Relaxed surfaces of InPd4Si (Pmc21)

Miller indices refer to the conventional cell with roughly a = 4.0 Å, b = 8.2 Å, c = 5.8 Å. A slab's termination, or an adsorbate's site, needn't be the most stable one. Unless it was free, the lattice is the bulk crystal's, which may come from another functional.

A (010) slab (4 In, 16 Pd and 4 Si atoms), relaxed in r2SCAN:
24
Lattice="4.0197 0 0 0 5.8561 0 0 0 29.1351" pbc="T T F"
In 0 4.352 7.489
Pd 2.01 2.667 7.604
Pd 0 0.965 8.344
Pd 2.01 5.019 9.3
Si 2.01 1.53 9.636
Pd 0 3.103 10.1
Pd 0 0.201 11.095
Si 2.01 4.555 11.649
Pd 2.01 2.129 11.912
Pd 0 3.884 12.838
In 0 1.308 13.592
Pd 2.01 5.424 13.999
Pd 2.01 2.496 15.136
In 0 4.236 15.543
Pd 0 0.955 16.297
Pd 2.01 5.057 17.223
Si 2.01 1.627 17.486
Pd 0 3.129 18.04
Pd 0 0.175 19.035
Si 2.01 4.459 19.499
Pd 2.01 2.091 19.835
Pd 0 3.893 20.791
Pd 2.01 5.595 21.531
In 0 1.424 21.646

A (011) slab (6 In, 24 Pd and 6 Si atoms), relaxed in r2SCAN with the first 12 atoms held:
36
Lattice="4.0197 0 0 0 9.8607 0 0 0 27.9588" pbc="T T F"
Pd 2.01 7.209 11.882
Pd 0 9.063 12.688
Si 2.01 5.036 12.89
Pd 0 3.682 13.021
Pd 2.01 1.062 13.243
Pd 0 6.38 13.698
Si 2.01 8.539 13.944
In 0 1.714 14.914
Pd 2.01 3.664 14.962
Pd 0 8.915 15.466
Pd 2.01 6.934 15.724
In 0 5.069 16.077
Pd 2.01 3.849 7.45
Pd 0 5.76 8.02
Pd 0 0.344 8.392
Si 2.01 1.709 8.527
Pd 2.01 7.661 8.46
Pd 0 3.015 9.058
Si 2.01 5.329 9.276
In 0 8.065 10.123
Pd 2.01 0.092 10.355
Pd 0 5.44 10.786
Pd 2.01 3.495 11.002
In 0 1.603 11.367
Pd 2.01 0.861 16.567
Pd 0 2.735 17.314
Si 2.01 8.531 17.561
Pd 0 7.136 17.756
Pd 2.01 4.586 18.234
Pd 0 0 18.337
Si 2.01 2.213 18.631
Pd 2.01 7.37 19.719
In 0 5.416 19.907
Pd 0 2.632 19.981
Pd 2.01 0.497 20.236
In 0 8.716 20.921
